Relaxed surfaces of Sc5B8BiPb (P3m1)

Miller indices refer to the conventional cell with roughly a = 3.2 Å, c = 22.5 Å. A slab's termination, or an adsorbate's site, needn't be the most stable one. Unless it was free, the lattice is the bulk crystal's, which may come from another functional.

A (0001) slab (8 B, 1 Bi, 1 Pb and 5 Sc atoms), relaxed in r2SCAN+rVV10 with the first 11 atoms held:
15
Lattice="3.1887 0 0 -1.5944 2.7615 0 0 0 34.0651" pbc="T T F"
B 1.594 0.921 11.799
B 0 1.841 11.803
Sc 0 0 13.585
B 1.594 0.921 15.321
B 0 1.841 15.32
Sc 0 0 17.075
B 1.594 0.921 18.829
B 0 1.841 18.829
Sc 0 0 20.565
B 0 1.841 22.344
B 1.594 0.921 22.356
Pb 0 1.841 7.434
Sc 0 0 10.132
Sc 0 0 24.008
Bi 0 1.841 26.602

A (11-20) slab (56 B, 7 Bi, 7 Pb and 35 Sc atoms), relaxed in r2SCAN+rVV10:
105
Lattice="5.5231 0 0 0 22.7246 0 0 0 24.4662" pbc="T T F"
Bi 1.892 9.205 6.709
Sc 5.521 6.706 7.192
Pb 2.077 12.432 7.197
Sc 5.496 16.151 7.196
Sc 5.487 3.491 7.444
Sc 5.495 19.275 7.448
Sc 5.494 0.028 7.467
B 1.92 5.289 7.648
B 3.576 5.275 7.643
B 1.903 17.471 7.638
B 3.576 17.484 7.637
B 1.921 1.776 7.718
B 3.55 1.774 7.717
B 1.922 21.002 7.718
B 3.547 21.002 7.718
Bi 4.733 9.423 8.347
Pb 4.96 13.435 8.503
Sc 2.746 7.09 8.97
Sc 2.75 15.72 9.009
B 0.873 1.792 9.095
B 4.596 1.789 9.096
Sc 2.737 3.561 9.133
B 0.883 5.332 9.068
B 4.597 5.31 9.064
B 0.886 17.445 9.077
B 4.591 17.457 9.077
Sc 2.736 19.208 9.123
B 0.873 20.978 9.094
B 4.597 20.979 9.094
Sc 2.735 0.023 9.16
Pb 2.019 12.954 10.368
Sc 5.482 7.054 10.581
Bi 1.876 9.591 10.551
Sc 5.5 15.72 10.586
Sc 5.496 0.022 10.667
B 1.815 1.806 10.69
B 3.656 1.805 10.689
Sc 5.498 3.578 10.656
B 1.811 5.376 10.657
B 3.659 5.388 10.654
B 1.813 17.381 10.665
B 3.662 17.379 10.667
Sc 5.496 19.197 10.657
B 1.815 20.967 10.688
B 3.656 20.968 10.687
Sc 2.737 0.019 12.233
B 0.883 1.805 12.233
B 4.587 1.805 12.233
Sc 2.736 3.592 12.233
B 0.881 5.397 12.233
B 4.592 5.383 12.233
Sc 2.742 7.06 12.233
Bi 4.686 9.578 12.233
Pb 4.849 13.096 12.233
Sc 2.724 15.653 12.233
B 0.885 17.379 12.233
B 4.585 17.389 12.233
Sc 2.738 19.177 12.233
B 0.886 20.964 12.233
B 4.586 20.962 12.233
Sc 5.496 0.022 13.799
B 1.815 1.806 13.777
B 3.656 1.805 13.777
Sc 5.498 3.578 13.81
B 1.811 5.376 13.809
B 3.659 5.388 13.813
B 1.813 17.381 13.801
B 3.662 17.379 13.799
Sc 5.496 19.197 13.809
B 1.815 20.967 13.778
B 3.656 20.968 13.779
Sc 5.482 7.054 13.885
Bi 1.876 9.591 13.916
Sc 5.5 15.72 13.88
Pb 2.019 12.954 14.099
Sc 2.735 0.023 15.307
Sc 2.737 3.561 15.333
Sc 2.736 19.208 15.343
B 0.873 1.792 15.372
B 4.596 1.789 15.37
B 0.883 5.332 15.398
B 4.597 5.31 15.403
B 0.886 17.445 15.389
B 4.591 17.457 15.389
B 0.873 20.978 15.372
B 4.597 20.979 15.372
Sc 2.746 7.09 15.496
Sc 2.75 15.72 15.457
Pb 4.96 13.435 15.963
Bi 4.733 9.423 16.119
B 1.921 1.776 16.748
B 3.55 1.774 16.749
B 1.922 21.002 16.748
B 3.547 21.002 16.748
B 1.92 5.289 16.818
B 3.576 5.275 16.824
B 1.903 17.471 16.828
B 3.576 17.484 16.83
Sc 5.494 0.028 16.999
Sc 5.487 3.491 17.023
Sc 5.495 19.275 17.019
Sc 5.521 6.706 17.274
Pb 2.077 12.432 17.27
Sc 5.496 16.151 17.27
Bi 1.892 9.205 17.757

A (11-24) slab (56 B, 7 Bi, 7 Pb and 35 Sc atoms), relaxed in r2SCAN+rVV10 with the first 38 atoms held:
105
Lattice="5.5231 0 0 0 23.6025 0 0 0 25.5114" pbc="T T F"
Sc 2.762 21.455 10.86
B 1.841 15.948 10.971
B 3.682 15.944 10.97
Sc 0 4.952 11.197
Pb 4.603 11.326 11.33
B 0.921 23.143 11.334
B 4.603 23.144 11.334
Sc 0 17.664 11.452
Sc 2.762 1.212 11.803
Bi 1.841 7.468 11.903
B 1.841 19.334 11.921
B 3.682 19.335 11.921
Sc 2.762 13.912 12.055
B 0.921 2.936 12.287
B 4.603 2.925 12.284
Sc 0 21.024 12.395
B 0.921 15.513 12.505
B 4.603 15.517 12.506
Sc 2.762 4.521 12.732
Pb 1.841 10.895 12.865
B 1.841 22.713 12.869
B 3.682 22.712 12.869
Sc 2.762 17.233 12.987
Sc 0 0.782 13.338
Bi 4.603 7.037 13.438
B 0.921 18.904 13.456
B 4.603 18.903 13.456
Sc 0 13.481 13.59
B 1.841 2.494 13.819
B 3.682 2.506 13.822
Sc 2.762 20.593 13.93
B 1.841 15.086 14.041
B 3.682 15.083 14.04
Sc 0 4.091 14.267
Pb 4.603 10.465 14.4
B 0.921 22.282 14.404
B 4.603 22.282 14.404
Sc 0 16.802 14.522
Sc 5.477 15.55 7.377
Sc 0.034 5.416 7.767
Bi 1.785 8.076 7.874
Sc 2.761 22.212 7.876
B 2 4.145 8.015
B 3.553 4.128 8.033
Pb 4.899 12.585 8.036
B 1.915 16.749 8.082
B 3.577 16.762 8.089
Sc 5.51 18.6 8.338
B 0.805 0.237 8.466
B 4.718 0.24 8.469
Sc 2.758 1.971 8.66
Sc 2.753 14.697 8.981
B 1.901 20.237 9.003
B 3.618 20.235 9.002
B 0.914 3.801 9.278
B 4.63 3.776 9.27
Pb 1.93 11.37 9.31
Sc 5.521 21.758 9.334
B 0.896 16.397 9.466
B 4.606 16.406 9.474
Bi 4.84 7.856 9.588
Sc 2.752 5.613 9.663
B 1.858 23.531 9.819
B 3.666 23.531 9.82
Sc 2.756 18.115 9.931
Sc 0.004 1.656 10.274
B 0.925 19.731 10.407
B 4.594 19.731 10.409
Sc 0 14.335 10.5
B 1.851 3.342 10.755
B 3.68 3.354 10.755
Sc 2.765 0.339 14.8
B 1.848 18.49 14.97
B 3.674 18.491 14.971
Bi 1.845 6.558 15.067
Sc 2.757 12.998 15.116
B 0.935 2.076 15.328
B 4.593 2.065 15.328
Sc 0 20.151 15.458
B 0.902 14.67 15.557
B 4.611 14.674 15.555
Sc 2.758 3.652 15.902
B 1.861 21.882 15.908
B 3.664 21.879 15.908
Sc 2.757 16.341 15.968
Sc 0.004 -0.001 16.354
Pb 1.711 10.272 16.399
B 0.901 18.019 16.492
B 4.615 18.019 16.491
B 1.914 1.519 16.704
B 3.626 1.532 16.714
Sc 5.493 12.83 16.944
B 1.915 14.275 16.944
B 3.589 14.292 16.938
Sc 2.761 19.832 17.059
Bi 4.705 5.749 17.173
Pb 4.471 9.009 17.241
B 0.805 21.564 17.26
B 4.72 21.564 17.259
Sc 0.053 2.828 17.522
Sc 5.511 15.989 17.601
B 1.982 17.709 17.722
B 3.531 17.706 17.724
Sc 2.765 23.169 17.842
Bi 1.836 5.039 18.622

A (11-22) slab (56 B, 7 Bi, 7 Pb and 35 Sc atoms), relaxed in r2SCAN+rVV10 with the first 36 atoms held:
105
Lattice="5.5231 0 0 0 22.9472 0 0 0 25.8227" pbc="T T F"
Sc 2.762 6.201 10.956
Sc 0 18.611 11.087
Bi 4.603 8.789 11.319
B 1.841 20.329 11.328
B 3.682 20.33 11.328
Sc 0 22.068 11.572
B 1.841 0.858 11.816
B 3.682 0.857 11.816
Pb 4.603 12.314 11.814
Sc 0 2.576 12.057
Sc 2.762 14.974 12.187
B 1.841 4.338 12.304
B 3.682 4.35 12.306
B 0.921 16.621 12.418
B 4.603 16.625 12.418
Sc 0 5.98 12.535
Sc 2.762 18.39 12.666
Bi 1.841 8.568 12.898
B 0.921 20.109 12.907
B 4.603 20.108 12.907
Sc 2.762 21.846 13.151
B 0.921 0.635 13.395
B 4.603 0.636 13.395
Pb 1.841 12.093 13.392
Sc 2.762 2.355 13.636
Sc 0 14.752 13.766
B 0.921 4.128 13.885
B 4.603 4.116 13.883
B 1.841 16.403 13.997
B 3.682 16.399 13.997
Sc 2.762 5.758 14.114
Sc 0 18.168 14.245
Bi 4.603 8.346 14.477
B 1.841 19.886 14.486
B 3.682 19.887 14.486
Sc 0 21.624 14.73
Bi 4.515 8.728 7.171
Sc 5.477 15.904 7.363
Sc 2.797 6.152 7.454
B 0.788 4.957 7.935
B 4.762 4.97 7.911
B 1.913 17.208 7.887
B 3.584 17.224 7.889
Sc 5.512 19.05 7.906
Pb 4.82 13.008 8.413
B 1.943 20.734 8.39
B 3.574 20.734 8.393
Sc 5.521 22.482 8.385
Sc 5.518 2.923 8.849
B 1.954 1.243 8.898
B 3.568 1.24 8.897
Bi 2.078 8.839 8.893
Sc 2.759 15.323 9.069
B 1.866 4.782 9.205
B 3.676 4.805 9.21
Sc 5.512 6.651 9.345
B 0.897 17.057 9.311
B 4.609 17.067 9.315
Sc 2.756 18.782 9.55
B 0.899 20.538 9.762
B 4.619 20.54 9.764
Pb 1.899 12.289 9.92
Sc 2.76 22.261 10.065
B 0.901 1.055 10.259
B 4.622 1.056 10.259
Sc 2.765 2.842 10.509
Sc 0.011 15.156 10.606
B 0.916 4.569 10.735
B 4.614 4.555 10.737
B 1.836 16.819 10.87
B 3.687 16.824 10.872
B 1.848 0.415 14.928
B 3.676 0.416 14.928
Sc 0 2.117 15.145
Pb 4.774 12.001 15.337
B 1.832 3.885 15.431
B 3.693 3.907 15.434
Sc 2.755 14.469 15.357
B 0.903 16.194 15.559
B 4.614 16.202 15.56
Sc 0.001 5.557 15.774
Sc 2.759 17.944 15.777
B 0.9 19.681 16.056
B 4.621 19.682 16.056
Sc 2.762 21.441 16.256
B 0.903 0.207 16.509
B 4.623 0.209 16.509
Sc 2.764 1.979 16.731
Bi 1.959 7.818 16.726
B 0.865 3.557 16.881
B 4.673 3.563 16.884
B 1.92 16.008 16.983
B 3.594 16.023 16.976
Sc 5.512 14.572 17.205
Pb 1.902 12.056 17.329
B 1.945 19.506 17.426
B 3.575 19.504 17.427
Sc 2.778 4.964 17.48
Sc 5.517 17.756 17.452
B 1.946 0.07 17.901
B 3.581 0.07 17.904
Sc 5.522 21.215 17.91
Pb 4.611 10.514 18.094
Sc 0.003 1.731 18.26
Bi 4.662 7.313 18.293

A (11-23) slab (56 B, 7 Bi, 7 Pb and 35 Sc atoms), relaxed in r2SCAN+rVV10 with the first 38 atoms held:
105
Lattice="5.5231 0 0 2.7615 23.2225 0 0 0 25.5767" pbc="T T F"
B 1.841 4.505 10.937
B 3.682 4.517 10.939
Pb 4.603 12.497 10.989
B 3.682 20.527 11.05
B 7.364 20.526 11.05
Sc 5.523 6.128 11.278
Sc 5.523 22.244 11.412
Sc 2.762 15.125 11.543
B 0.921 0.737 11.773
B 4.603 0.738 11.773
Bi 1.841 8.685 11.817
B 4.603 16.756 11.886
B 6.444 16.752 11.885
Sc 2.762 2.436 12.131
Sc 2.762 18.5 12.253
B 0.921 4.189 12.499
B 4.603 4.177 12.497
Pb 1.841 12.168 12.55
B 4.603 20.198 12.61
B 6.444 20.199 12.611
Sc 2.762 5.799 12.838
Sc 2.762 21.915 12.972
Sc 5.523 14.796 13.103
B 1.841 0.41 13.333
B 3.682 0.409 13.333
Bi 4.603 8.357 13.377
B 3.682 16.424 13.445
B 7.364 16.428 13.446
Sc 5.523 2.108 13.691
Sc 5.523 18.172 13.813
B 1.841 3.849 14.057
B 3.682 3.86 14.06
Pb 4.603 11.84 14.11
B 3.682 19.87 14.171
B 7.364 19.87 14.171
Sc 5.523 5.471 14.399
Sc 5.523 21.587 14.532
Sc 2.762 14.468 14.663
Sc 5.522 3.283 7.526
Sc 5.524 19.463 7.677
Pb 4.405 13.569 7.837
Sc 5.554 6.491 7.852
B 1.942 4.967 7.968
B 3.594 4.965 7.967
Bi 1.778 9.081 7.968
B 3.575 21.099 8.134
B 7.47 21.099 8.134
Sc 2.743 16.134 8.277
Sc 5.526 22.944 8.26
B 0.861 1.442 8.826
B 4.665 1.44 8.827
B 4.661 17.519 8.924
B 6.378 17.522 8.924
Sc 2.765 2.968 9.034
Pb 1.755 12.738 9.115
Sc 2.761 19.099 9.17
B 0.911 4.792 9.396
B 4.617 4.776 9.39
B 4.624 20.86 9.509
B 6.422 20.86 9.51
Sc 2.764 6.499 9.639
Bi 4.648 8.973 9.562
Sc 5.523 15.477 9.947
Sc 2.763 22.594 9.868
B 1.836 1.029 10.245
B 3.69 1.028 10.246
B 3.693 17.09 10.354
B 7.356 17.079 10.351
Sc 5.526 2.79 10.636
Sc 5.524 18.851 10.749
B 0.917 0.082 14.861
B 4.607 0.083 14.861
Bi 1.833 8.018 15.027
B 4.606 16.101 14.997
B 6.445 16.1 14.993
Sc 2.763 1.754 15.22
Sc 2.762 17.812 15.331
B 0.907 3.53 15.589
B 4.616 3.519 15.587
B 4.623 19.567 15.708
B 6.425 19.568 15.709
Sc 2.757 5.241 16.019
Sc 2.762 21.25 15.974
Sc 5.54 13.947 16.218
B 4.619 22.938 16.419
B 6.427 22.936 16.42
B 3.674 15.794 16.489
B 7.382 15.793 16.493
Pb 5.716 10.445 16.745
Sc 5.519 1.503 16.841
Pb 2.852 12.121 16.826
B 1.95 3.212 16.959
B 3.577 3.212 16.954
Sc 5.528 17.625 17.006
B 3.575 19.275 17.06
B 7.476 19.273 17.06
Bi 4.586 7.365 17.287
Sc 5.522 20.987 17.647
Sc 5.546 4.512 17.706
B 3.539 22.681 17.669
B 7.507 22.679 17.668
B 4.755 15.514 17.77
B 6.304 15.508 17.778
Sc 2.776 14.656 18.345
Bi 1.797 6.694 18.721

A (11-24) slab (56 B, 7 Bi, 7 Pb and 35 Sc atoms), relaxed in r2SCAN+rVV10 with the first 38 atoms held:
105
Lattice="5.5231 0 0 0 23.6025 0 0 0 25.5126" pbc="T T F"
Sc 0 2.505 10.994
Bi 4.603 8.761 11.093
B 0.921 20.627 11.112
B 4.603 20.627 11.112
Sc 0 15.204 11.246
B 1.841 4.217 11.474
B 3.682 4.229 11.478
Sc 2.762 22.316 11.586
B 1.841 16.809 11.696
B 3.682 16.806 11.695
Sc 0 5.814 11.922
B 0.921 0.402 12.06
B 4.603 0.403 12.06
Pb 4.603 12.188 12.055
Sc 0 18.525 12.178
Sc 2.762 2.074 12.529
Bi 1.841 8.33 12.628
B 1.841 20.196 12.647
B 3.682 20.197 12.647
Sc 2.762 14.773 12.781
B 0.921 3.798 13.013
B 4.603 3.787 13.009
Sc 0 21.886 13.121
B 0.921 16.375 13.23
B 4.603 16.379 13.231
Sc 2.762 5.383 13.457
Pb 1.841 11.757 13.59
B 1.841 23.575 13.595
B 3.682 23.574 13.595
Sc 2.762 18.094 13.713
Sc 0 1.643 14.064
Bi 4.603 7.899 14.164
B 0.921 19.766 14.182
B 4.603 19.765 14.182
Sc 0 14.343 14.316
B 1.841 3.356 14.544
B 3.682 3.367 14.548
Sc 2.762 21.455 14.656
Pb 1.733 13.903 7.322
Sc 2.764 19.732 7.678
B 1.982 1.603 7.793
B 3.533 1.604 7.792
Bi 4.569 9.52 7.783
Sc 5.517 3.328 7.919
Sc 5.514 16.392 8.065
B 0.804 21.333 8.256
B 4.717 21.333 8.254
Sc 2.761 23.079 8.457
B 1.923 5.043 8.58
B 3.583 5.037 8.591
Sc 5.495 6.582 8.603
Pb 4.566 13.001 8.557
B 1.905 17.734 8.798
B 3.621 17.738 8.794
B 0.903 1.291 9.023
B 4.614 1.293 9.023
Bi 1.806 9.283 9.175
Sc 0 19.289 9.152
Sc 2.756 2.976 9.547
B 1.861 21.022 9.604
B 3.661 21.024 9.605
Sc 2.771 15.64 9.688
B 0.896 4.649 9.95
B 4.614 4.639 9.953
Sc 5.522 22.756 10.053
B 0.934 17.229 10.195
B 4.598 17.218 10.192
Pb 1.798 12.582 10.277
Sc 2.744 6.345 10.372
B 1.847 0.819 10.545
B 3.673 0.818 10.544
Sc 2.762 18.96 10.705
B 1.839 15.968 14.75
B 3.679 15.963 14.746
Sc 5.508 4.96 15.063
B 0.927 23.167 15.102
B 4.593 23.167 15.1
Sc 5.522 17.655 15.239
Sc 2.76 1.177 15.564
Pb 4.868 11.54 15.67
B 1.858 19.377 15.697
B 3.663 19.378 15.699
Sc 2.759 13.779 15.767
Bi 1.868 7.423 15.948
B 0.906 2.878 16.057
B 4.613 2.865 16.057
B 0.902 15.522 16.221
B 4.617 15.531 16.224
Sc 5.522 21.139 16.177
B 1.9 22.658 16.508
B 3.62 22.662 16.509
Sc 2.768 4.547 16.598
Pb 1.985 10.657 16.751
Sc 2.753 17.322 16.864
B 0.804 19.058 17.05
B 4.716 19.056 17.047
Sc 5.516 0.644 17.17
B 1.935 2.476 17.431
B 3.589 2.456 17.429
B 1.977 15.133 17.497
B 3.538 15.151 17.485
Sc 2.758 20.694 17.64
Sc 5.513 13.957 17.72
Bi 5.082 6.415 17.83
Sc 5.513 3.579 18.227

A (11-21) slab (56 B, 7 Bi, 7 Pb and 35 Sc atoms), relaxed in r2SCAN+rVV10 with the first 39 atoms held:
105
Lattice="5.5231 0 0 2.7615 22.7804 0 0 0 25.9104" pbc="T T F"
Sc 5.523 3.265 10.875
B 1.841 5.039 11
B 3.682 5.051 11
Sc 5.523 6.693 11.116
Bi 1.841 9.3 11.299
Pb 1.841 12.851 11.548
Sc 5.523 15.53 11.736
B 3.682 17.189 11.852
B 7.364 17.193 11.852
Sc 5.523 18.971 11.977
B 3.682 20.702 12.099
B 7.364 20.701 12.099
Sc 5.523 22.452 12.221
B 0.921 1.421 12.344
B 4.603 1.422 12.344
Sc 2.762 3.153 12.466
B 0.921 4.939 12.591
B 4.603 4.928 12.59
Sc 2.762 6.582 12.706
Bi 4.603 9.188 12.889
Pb 4.603 12.739 13.138
Sc 2.762 15.418 13.326
B 4.603 17.081 13.443
B 6.444 17.077 13.443
Sc 2.762 18.859 13.568
B 4.603 20.59 13.689
B 6.444 20.591 13.689
Sc 2.762 22.341 13.812
B 1.841 1.31 13.935
B 3.682 1.31 13.935
Sc 5.523 3.042 14.056
B 1.841 4.816 14.181
B 3.682 4.828 14.181
Sc 5.523 6.47 14.297
Bi 1.841 9.077 14.48
Pb 1.841 12.628 14.729
Sc 5.523 15.307 14.917
B 3.682 16.966 15.033
B 7.364 16.97 15.033
Bi 1.883 9.218 7.44
Sc 2.759 22.72 7.571
Sc 5.511 3.413 7.676
Sc 5.548 6.644 7.68
B 1.948 1.636 7.814
B 3.573 1.632 7.813
B 1.947 5.21 8.008
B 3.602 5.198 8.003
Pb 2.037 12.391 8.299
Sc 5.513 16.14 8.357
Sc 5.518 19.288 8.742
B 7.449 17.439 8.847
B 3.594 17.455 8.85
Bi 4.759 9.262 9.077
B 3.615 21.026 9.083
B 7.428 21.027 9.084
Sc 5.521 22.56 9.093
B 0.903 1.613 9.21
B 4.617 1.609 9.212
Sc 2.763 3.348 9.327
B 0.91 5.128 9.429
B 4.621 5.11 9.425
Sc 2.768 6.898 9.481
Pb 4.885 13.336 9.505
Sc 2.763 15.6 10.119
B 4.61 17.339 10.286
B 6.431 17.327 10.286
Sc 2.759 19.116 10.402
B 4.593 20.792 10.546
B 6.451 20.791 10.545
Sc 2.761 22.593 10.711
B 1.851 1.524 10.797
B 3.672 1.523 10.796
Sc 5.52 18.75 15.157
B 3.671 20.486 15.252
B 7.373 20.483 15.251
Sc 5.521 22.189 15.376
B 0.9 1.214 15.502
B 4.62 1.212 15.5
Sc 2.763 2.973 15.588
B 0.909 4.711 15.748
B 4.622 4.693 15.749
Sc 2.772 6.477 15.931
Sc 2.765 15.128 16.507
Bi 4.748 8.775 16.643
B 4.614 16.885 16.599
B 6.43 16.873 16.597
Sc 2.758 18.582 16.671
Pb 4.846 12.788 16.766
B 4.614 20.335 16.841
B 6.426 20.333 16.841
B 1.959 1.119 16.866
B 3.563 1.117 16.866
Sc 2.758 22.207 17.026
B 1.945 4.619 17.168
B 3.603 4.605 17.172
Sc 5.514 2.821 17.258
Sc 5.548 6.004 17.685
Pb 1.987 11.8 17.932
B 7.447 16.748 18.033
B 3.6 16.763 18.036
B 3.532 20.272 18.111
B 7.507 20.271 18.112
Bi 1.872 8.535 18.261
Sc 5.514 15.401 18.346
Sc 5.515 18.58 18.332

A (11-22) slab (56 B, 7 Bi, 7 Pb and 35 Sc atoms), relaxed in r2SCAN+rVV10 with the first 40 atoms held:
105
Lattice="5.5231 0 0 0 22.9472 0 0 0 25.7111" pbc="T T F"
B 1.841 4.781 10.855
B 3.682 4.793 10.857
B 0.921 17.064 10.969
B 4.603 17.068 10.969
Sc 0 6.423 11.085
Sc 2.762 18.833 11.217
Bi 1.841 9.011 11.449
B 0.921 20.552 11.458
B 4.603 20.551 11.458
Sc 2.762 22.289 11.702
B 0.921 1.078 11.945
B 4.603 1.079 11.946
Pb 1.841 12.536 11.943
Sc 2.762 2.798 12.187
Sc 0 15.195 12.316
B 0.921 4.571 12.436
B 4.603 4.559 12.434
B 1.841 16.846 12.548
B 3.682 16.843 12.547
Sc 2.762 6.201 12.664
Sc 0 18.611 12.796
Bi 4.603 8.789 13.027
B 1.841 20.329 13.037
B 3.682 20.33 13.037
Sc 0 22.068 13.281
B 1.841 0.858 13.524
B 3.682 0.857 13.524
Pb 4.603 12.314 13.522
Sc 0 2.576 13.766
Sc 2.762 14.974 13.895
B 1.841 4.338 14.013
B 3.682 4.35 14.014
B 0.921 16.621 14.126
B 4.603 16.625 14.127
Sc 0 5.98 14.243
Sc 2.762 18.39 14.375
Bi 1.841 8.568 14.606
B 0.921 20.109 14.616
B 4.603 20.108 14.616
Sc 2.762 21.846 14.86
Sc 0 3.31 7.534
Bi 1.8 9.062 7.541
Sc 2.716 16.161 7.476
Sc 0.041 6.518 7.617
B 1.945 5.016 7.858
B 3.597 5.015 7.858
B 0.821 17.472 8.001
B 4.674 17.457 7.998
Sc 2.753 19.303 8.032
Pb 2.057 13.238 8.542
B 0.81 20.998 8.522
B 4.708 20.998 8.52
Sc 2.762 22.794 8.505
B 0.861 1.58 8.966
B 4.664 1.577 8.965
Sc 2.765 3.113 9.067
Bi 4.684 9.097 9.129
Sc 5.518 15.569 9.181
B 4.618 4.937 9.291
B 0.913 4.952 9.298
Sc 2.764 6.668 9.411
B 1.847 17.304 9.43
B 3.659 17.298 9.426
Sc 5.517 19.034 9.666
B 1.859 20.782 9.884
B 3.66 20.78 9.883
Pb 4.662 12.558 10.051
Sc 0 22.548 10.169
B 1.837 1.269 10.407
B 3.688 1.269 10.407
Sc 0.002 3.051 10.676
Sc 2.772 15.392 10.729
B 0.916 0.641 15.076
B 4.607 0.64 15.076
Sc 2.764 2.344 15.336
Pb 2.007 12.209 15.459
Sc 5.517 14.693 15.48
B 0.91 4.142 15.559
B 4.621 4.123 15.559
B 1.852 16.42 15.688
B 3.665 16.412 15.688
Sc 2.778 5.895 15.844
Sc 5.521 18.161 15.902
B 1.861 19.894 16.183
B 3.661 19.894 16.184
Sc 0.001 21.604 16.33
B 1.861 0.378 16.653
B 3.664 0.377 16.654
Bi 4.733 8.158 16.771
Sc 5.521 2.208 16.961
B 1.955 3.967 16.956
B 3.586 3.954 16.957
B 0.833 16.241 17.105
B 4.68 16.225 17.111
Sc 2.746 14.788 17.333
Pb 4.68 12.297 17.432
Sc 0.026 5.324 17.558
Sc 2.755 17.975 17.586
B 0.816 19.704 17.559
B 4.705 19.707 17.557
B 0.779 0.209 17.914
B 4.746 0.209 17.914
Sc 2.761 21.441 18.016
Pb 1.872 10.851 18.281
Bi 1.901 7.679 18.365

A (11-21) slab (56 B, 7 Bi, 7 Pb and 35 Sc atoms), relaxed in r2SCAN+rVV10 with the first 41 atoms held:
105
Lattice="5.5231 0 0 2.7615 22.7804 0 0 0 25.7841" pbc="T T F"
B 3.682 17.189 10.935
B 7.364 17.193 10.936
Sc 5.523 18.971 11.06
B 3.682 20.702 11.182
B 7.364 20.701 11.182
Sc 5.523 22.452 11.305
B 0.921 1.421 11.427
B 4.603 1.422 11.427
Sc 2.762 3.153 11.549
B 0.921 4.939 11.674
B 4.603 4.928 11.673
Sc 2.762 6.582 11.789
Bi 4.603 9.188 11.972
Pb 4.603 12.739 12.221
Sc 2.762 15.418 12.409
B 4.603 17.081 12.526
B 6.444 17.077 12.526
Sc 2.762 18.859 12.651
B 4.603 20.59 12.772
B 6.444 20.591 12.772
Sc 2.762 22.341 12.895
B 1.841 1.31 13.018
B 3.682 1.31 13.018
Sc 5.523 3.042 13.139
B 1.841 4.816 13.264
B 3.682 4.828 13.265
Sc 5.523 6.47 13.38
Bi 1.841 9.077 13.563
Pb 1.841 12.628 13.812
Sc 5.523 15.307 14
B 3.682 16.966 14.116
B 7.364 16.97 14.116
Sc 5.523 18.747 14.241
B 3.682 20.479 14.363
B 7.364 20.478 14.363
Sc 5.523 22.229 14.485
B 0.921 1.198 14.608
B 4.603 1.199 14.608
Sc 2.762 2.93 14.73
B 0.921 4.716 14.855
B 4.603 4.704 14.854
Pb 6.971 13.477 7.378
Sc 5.531 16.142 7.4
Sc 5.535 19.249 7.835
B 3.59 17.453 7.933
B 7.445 17.465 7.919
Bi 4.586 9.086 8.046
Sc 5.524 22.683 8.082
B 3.58 20.937 8.225
B 7.468 20.938 8.226
Sc 2.756 3.347 8.325
Sc 2.78 6.56 8.348
B 0.818 1.615 8.468
B 4.705 1.615 8.469
B 0.835 5.108 8.68
B 4.701 5.118 8.682
Pb 4.416 12.386 8.657
Sc 2.767 15.615 9.197
B 4.618 17.308 9.363
B 6.433 17.329 9.364
Sc 2.764 19.074 9.522
B 4.625 20.818 9.605
B 6.424 20.819 9.607
Bi 1.949 9.195 9.711
B 3.661 1.53 9.85
Sc 2.763 22.561 9.789
B 1.862 1.529 9.851
Sc 5.524 3.275 10.015
B 1.86 5.02 10.097
B 3.667 5.035 10.101
Sc 5.528 6.802 10.162
Pb 1.778 12.827 10.438
Sc 5.544 15.498 10.753
Sc 2.749 6.399 15.009
Bi 4.603 8.957 15.266
Sc 2.768 15.13 15.578
B 4.619 16.873 15.685
B 6.431 16.865 15.684
Pb 4.761 12.741 15.789
Sc 2.761 18.618 15.785
B 4.623 20.367 15.941
B 6.422 20.366 15.942
Sc 2.762 22.117 16.003
B 1.863 1.078 16.183
B 3.661 1.079 16.184
Sc 5.527 2.825 16.256
B 1.86 4.576 16.433
B 3.671 4.587 16.429
Sc 5.525 6.323 16.637
Pb 1.919 12.183 17.1
B 3.599 16.769 17.11
B 7.456 16.753 17.112
B 3.577 20.284 17.324
B 7.467 20.284 17.322
Sc 5.523 15.339 17.395
Bi 1.924 8.679 17.459
Sc 5.518 18.537 17.464
B 0.82 0.969 17.565
B 4.705 0.97 17.563
Sc 5.522 21.999 17.707
B 0.836 4.428 17.847
B 4.703 4.425 17.843
Sc 2.758 2.656 17.956
Sc 2.8 5.842 18.386
Bi 4.609 8.205 19.018
